Relaxed structures from a DFT study of the reaction GeH3* + H* → GeH2* + H2(g) (elimination from an adsorbed fragment; the group's H leaves with the other site's H) at two bonded surface atoms (Ge-GeH3 and Ge-H) on otherwise H-covered Si(110)

They can include metastable forms and reference structures, such as a clean host or a free molecule. Learned potentials proposed many of the starting structures, and made any amorphous part.

A slab (Ge3H24Si58), relaxed in r2SCAN+rVV10 with the first 24 atoms held:
85
Lattice="11.5311 0 0 0 10.8716 0 0 0 25" pbc="T T F"
H 0 0.499 6
H 3.844 0.499 6
H 7.687 0.499 6
H 1.922 3.578 6
H 5.766 3.578 6
H 9.609 3.578 6
H 0 5.934 6
H 3.844 5.934 6
H 7.687 5.934 6
H 1.922 9.014 6
H 5.766 9.014 6
H 9.609 9.014 6
Si 0 1.359 7.217
Si 3.844 1.359 7.217
Si 7.687 1.359 7.217
Si 1.922 2.718 7.217
Si 5.766 2.718 7.217
Si 9.609 2.718 7.217
Si 0 6.795 7.217
Si 3.844 6.795 7.217
Si 7.687 6.795 7.217
Si 1.922 8.154 7.217
Si 5.766 8.154 7.217
Si 9.609 8.154 7.217
Si 0.003 -0.001 9.128
Si 3.842 0.008 9.143
Si 1.92 4.068 9.137
Si 5.762 4.074 9.128
Si 9.613 4.08 9.128
Si 0.007 5.439 9.134
Si 3.84 5.433 9.128
Si 7.685 5.429 9.118
Si 1.926 9.517 9.127
Si 5.759 9.519 9.128
Si 9.613 9.518 9.129
Si 7.686 10.869 9.131
Si 5.752 2.697 11.035
Si 9.611 2.705 11.035
Si 3.839 6.806 11.036
Si 7.685 6.828 11.005
Si 9.622 8.154 11.047
Si 3.838 1.335 11.09
Si 7.686 1.35 11.054
Si 11.527 1.342 11.056
Si 1.923 2.705 11.058
Si 0.018 6.806 11.052
Si 1.933 8.183 11.061
Si 5.753 8.174 11.057
Si 5.751 4.089 12.92
Si 9.63 4.071 12.942
Si 3.824 5.435 12.939
Si 7.687 5.398 12.864
Si 1.927 4.042 12.989
Si 0.019 5.425 12.953
Si 5.727 9.55 12.974
Si 9.597 9.484 12.987
Si 1.957 9.563 12.977
Si 7.687 10.856 12.979
Si 11.53 10.86 12.989
Si 3.853 0.115 13.114
Si 7.618 6.809 14.704
Si 9.662 2.707 14.849
Si 3.782 6.802 14.848
Si 0.057 1.385 14.874
Si 7.743 1.378 14.864
Si 2.01 2.684 14.906
Ge 5.77 2.726 14.887
Si 0.008 6.77 14.877
Si 5.705 8.142 14.87
Si 9.594 8.074 14.912
Si 1.888 8.174 14.865
Ge 3.839 1.161 15.368
H 7.424 5.631 15.88
H 9.652 3.6 16.05
H 7.727 0.526 16.093
H 11.525 0.51 16.087
H 1.836 3.624 16.062
H 0.042 5.907 16.096
H 3.748 5.931 16.059
H 5.81 8.947 16.122
H 9.513 8.921 16.139
H 1.899 9.003 16.108
Ge 6.485 4.331 16.597
H 5.53 5.245 17.37
H 7.602 3.909 17.56

A slab (Ge3H24Si58), relaxed in r2SCAN+rVV10 with the first 24 atoms held:
85
Lattice="11.5311 0 0 0 10.8716 0 0 0 25" pbc="T T F"
H 0 0.499 6
H 3.844 0.499 6
H 7.687 0.499 6
H 1.922 3.578 6
H 5.766 3.578 6
H 9.609 3.578 6
H 0 5.934 6
H 3.844 5.934 6
H 7.687 5.934 6
H 1.922 9.014 6
H 5.766 9.014 6
H 9.609 9.014 6
Si 0 1.359 7.217
Si 3.844 1.359 7.217
Si 7.687 1.359 7.217
Si 1.922 2.718 7.217
Si 5.766 2.718 7.217
Si 9.609 2.718 7.217
Si 0 6.795 7.217
Si 3.844 6.795 7.217
Si 7.687 6.795 7.217
Si 1.922 8.154 7.217
Si 5.766 8.154 7.217
Si 9.609 8.154 7.217
Si 0.001 0.005 9.127
Si 3.845 0.012 9.148
Si 7.681 0.007 9.128
Si 1.927 4.069 9.128
Si 5.763 4.066 9.148
Si 9.607 4.072 9.127
Si 0 5.421 9.12
Si 3.846 5.429 9.127
Si 7.685 5.428 9.127
Si 1.923 9.521 9.127
Si 5.762 9.519 9.127
Si 9.608 9.528 9.12
Si 0 1.359 11.049
Si 7.683 1.363 11.05
Si 1.924 2.713 11.05
Si 9.607 2.717 11.049
Si 3.839 6.803 11.033
Si 7.7 6.809 11.026
Si 11.52 6.788 11.023
Si 1.907 8.14 11.026
Si 5.768 8.147 11.033
Si 9.619 8.16 11.023
Si 3.845 1.348 11.103
Si 5.762 2.729 11.101
Si 1.902 4.107 12.937
Si 7.705 10.841 12.938
Si 9.601 4.08 12.965
Si 5.77 4.183 12.976
Si 3.818 5.474 12.966
Si 7.711 5.484 12.959
Si 11.512 5.451 12.951
Si 1.897 9.465 12.959
Si 5.789 9.475 12.967
Si 9.626 9.497 12.951
Si 3.837 10.768 12.98
Si 0.006 10.869 12.966
Si 7.704 1.325 14.83
Ge 5.809 2.743 14.849
Si 1.901 2.752 14.831
Ge 3.792 1.327 14.86
Si 0.006 1.382 14.866
Si 9.599 2.696 14.866
Si 3.835 6.812 14.894
Si 7.702 6.812 14.894
Si 11.52 6.791 14.881
Si 1.904 8.137 14.893
Si 5.771 8.136 14.894
Si 9.618 8.157 14.882
H 0.031 0.523 16.09
H 7.683 0.463 16.051
H 1.919 3.616 16.05
H 9.574 3.555 16.09
H 3.84 5.909 16.086
H 7.715 5.907 16.084
H 11.503 5.898 16.08
H 1.89 9.041 16.084
H 5.766 9.038 16.087
H 9.634 9.051 16.08
Ge 4.807 2.048 16.945
H 5.747 1.19 17.787
H 3.857 2.904 17.779

A slab (Ge3H24Si58), relaxed in r2SCAN+rVV10 with the first 24 atoms held:
85
Lattice="11.5311 0 0 0 10.8716 0 0 0 25" pbc="T T F"
H 0 0.499 6
H 3.844 0.499 6
H 7.687 0.499 6
H 1.922 3.578 6
H 5.766 3.578 6
H 9.609 3.578 6
H 0 5.934 6
H 3.844 5.934 6
H 7.687 5.934 6
H 1.922 9.014 6
H 5.766 9.014 6
H 9.609 9.014 6
Si 0 1.359 7.217
Si 3.844 1.359 7.217
Si 7.687 1.359 7.217
Si 1.922 2.718 7.217
Si 5.766 2.718 7.217
Si 9.609 2.718 7.217
Si 0 6.795 7.217
Si 3.844 6.795 7.217
Si 7.687 6.795 7.217
Si 1.922 8.154 7.217
Si 5.766 8.154 7.217
Si 9.609 8.154 7.217
Si 0.003 -0.001 9.128
Si 3.841 0.007 9.142
Si 1.92 4.068 9.137
Si 5.762 4.074 9.129
Si 9.613 4.08 9.128
Si 0.007 5.438 9.134
Si 3.84 5.433 9.128
Si 7.684 5.429 9.118
Si 1.925 9.517 9.127
Si 5.759 9.519 9.128
Si 9.612 9.518 9.129
Si 7.686 10.869 9.13
Si 5.751 2.697 11.036
Si 9.61 2.705 11.035
Si 3.838 6.805 11.036
Si 7.684 6.827 11.006
Si 9.621 8.153 11.047
Si 3.837 1.335 11.09
Si 7.686 1.349 11.054
Si 11.526 1.342 11.055
Si 1.923 2.705 11.058
Si 0.018 6.805 11.051
Si 1.933 8.182 11.061
Si 5.753 8.173 11.057
Si 5.75 4.087 12.922
Si 9.63 4.07 12.943
Si 3.823 5.435 12.939
Si 7.687 5.397 12.865
Si 1.926 4.042 12.988
Si 0.019 5.424 12.953
Si 9.597 9.483 12.986
Si 1.957 9.562 12.976
Si 5.726 9.55 12.973
Si 7.686 10.855 12.979
Si 11.529 10.859 12.988
Si 3.851 0.115 13.114
Si 7.618 6.813 14.701
Si 9.66 2.705 14.85
Si 3.782 6.801 14.848
Si 0.055 1.383 14.873
Si 7.741 1.377 14.864
Si 2.008 2.683 14.905
Ge 5.768 2.725 14.89
Si 0.008 6.77 14.877
Si 5.704 8.143 14.87
Si 9.594 8.074 14.913
Si 1.888 8.174 14.865
Ge 3.837 1.16 15.368
H 7.411 5.627 15.874
H 7.727 0.523 16.093
H 11.525 0.507 16.085
H 1.833 3.623 16.061
H 9.651 3.598 16.05
H 0.042 5.907 16.096
H 3.751 5.932 16.06
H 5.809 8.95 16.122
H 9.513 8.924 16.138
H 1.9 9.003 16.107
Ge 6.486 4.329 16.598
H 5.529 5.236 17.377
H 7.605 3.904 17.558

A slab (Ge3H24Si58), relaxed in r2SCAN+rVV10 with the first 24 atoms held:
85
Lattice="11.5311 0 0 0 10.8716 0 0 0 25" pbc="T T F"
H 0 0.499 6
H 3.844 0.499 6
H 7.687 0.499 6
H 1.922 3.578 6
H 5.766 3.578 6
H 9.609 3.578 6
H 0 5.934 6
H 3.844 5.934 6
H 7.687 5.934 6
H 1.922 9.014 6
H 5.766 9.014 6
H 9.609 9.014 6
Si 0 1.359 7.217
Si 3.844 1.359 7.217
Si 7.687 1.359 7.217
Si 1.922 2.718 7.217
Si 5.766 2.718 7.217
Si 9.609 2.718 7.217
Si 0 6.795 7.217
Si 3.844 6.795 7.217
Si 7.687 6.795 7.217
Si 1.922 8.154 7.217
Si 5.766 8.154 7.217
Si 9.609 8.154 7.217
Si 0 -0.001 9.128
Si 3.843 0.005 9.141
Si 7.689 0 9.135
Si 1.919 4.076 9.131
Si 5.766 4.075 9.125
Si 9.612 4.07 9.135
Si 3.844 5.43 9.117
Si 7.689 5.433 9.129
Si 11.527 5.438 9.133
Si 1.922 9.519 9.129
Si 5.764 9.52 9.128
Si 9.609 9.516 9.127
Si 1.93 2.707 11.042
Si 5.759 2.697 11.027
Si 3.84 6.828 11.005
Si 7.687 6.807 11.037
Si 0.016 1.341 11.057
Si 3.838 1.33 11.088
Si 7.687 1.355 11.062
Si 9.619 2.701 11.053
Si 11.521 6.804 11.051
Si 1.91 8.162 11.051
Si 5.771 8.175 11.057
Si 9.6 8.174 11.055
Si 5.766 4.087 12.911
Si 3.831 5.398 12.861
Si 7.694 5.432 12.939
Si 7.665 0.047 13.027
Si 1.91 4.038 12.974
Si 9.614 4.074 12.959
Si 0.009 5.424 12.953
Si 1.962 9.492 12.99
Si 9.6 9.55 12.973
Si 5.738 9.55 12.975
Si 0.016 10.858 12.992
Si 3.828 0.052 13.079
Si 3.916 6.805 14.709
Ge 5.563 2.679 14.832
Si 7.745 6.801 14.843
Si 0 1.388 14.876
Si 7.654 1.471 14.94
Si 1.969 2.655 14.873
Si 9.616 2.739 14.887
Si 0 6.767 14.877
Si 1.942 8.077 14.92
Si 5.825 8.143 14.87
Si 9.645 8.164 14.861
Ge 3.749 1.063 15.299
H 4.139 5.631 15.89
H 1.852 3.601 16.033
H 11.514 0.513 16.09
H 9.659 3.636 16.083
H 7.779 5.939 16.06
H 11.483 5.903 16.095
H 5.738 8.948 16.123
H 9.623 9.004 16.098
H 7.637 0.593 16.15
H 2.013 8.914 16.152
Ge 5.057 4.323 16.602
H 6.025 5.217 17.388
H 3.924 3.917 17.552
